Relaxed crystal structures

TaV5C3 (C2/m), relaxed in r2SCAN:
{"group": "C2/m", "cell": {"a": 9.185, "b": 6.664, "c": 7.538, "beta": 115.42}, "sites": [["Ta", "4i", 0.1041, 0, 0.3056], ["V", "4g", 0, 0.2998, 0], ["V", "4i", 0.2365, 0, 0.0287], ["V", "4i", 0.43, 0, 0.6353], ["V", "8j", 0.1646, 0.2018, 0.6756], ["C", "2a", 0, 0, 0], ["C", "2c", 0, 0, 0.5], ["C", "4i", 0.3336, 0, 0.8347], ["C", "4i", 0.3441, 0, 0.3328]]}

Zr (Im-3m), no spin, relaxed in r2SCAN:
{"group": "Im-3m", "cell": {"a": 3.579}, "sites": [["Zr", "2a", 0, 0, 0]]}

ZrVSi (P4/nmm), relaxed in PBEsol:
{"group": "P4/nmm", "origin": 2, "cell": {"a": 3.649, "c": 7.18}, "sites": [["Zr", "2c", 0.25, 0.25, 0.3593], ["V", "2a", 0.75, 0.25, 0], ["Si", "2c", 0.25, 0.25, 0.7544]]}

V2IrB2 (Pnnm), relaxed in r2SCAN:
{"group": "Pnnm", "cell": {"a": 7.134, "b": 9.226, "c": 3.074}, "sites": [["V", "4g", 0.0737, 0.1397, 0], ["V", "4g", 0.3153, 0.8677, 0], ["Ir", "4g", 0.1274, 0.6043, 0], ["B", "4g", 0.3755, 0.2678, 0], ["B", "4g", 0.3854, 0.4604, 0]]}

V (Im-3m), no spin, relaxed in r2SCAN:
{"group": "Im-3m", "cell": {"a": 2.982}, "sites": [["V", "2a", 0, 0, 0]]}

Ta2V3Mn (R-3m), relaxed in r2SCAN:
{"group": "R-3m", "cell": {"a": 5.017, "c": 11.906}, "sites": [["Ta", "6c", 0, 0, 0.3746], ["V", "9d", 0.5, 0, 0.5], ["Mn", "3a", 0, 0, 0]]}

ZrVW (Imma), no spin, relaxed in r2SCAN:
{"group": "Imma", "cell": {"a": 5.278, "b": 5.329, "c": 7.446}, "sites": [["Zr", "4e", 0, 0.25, 0.6251], ["V", "4a", 0, 0, 0], ["W", "4c", 0.25, 0.25, 0.25]]}
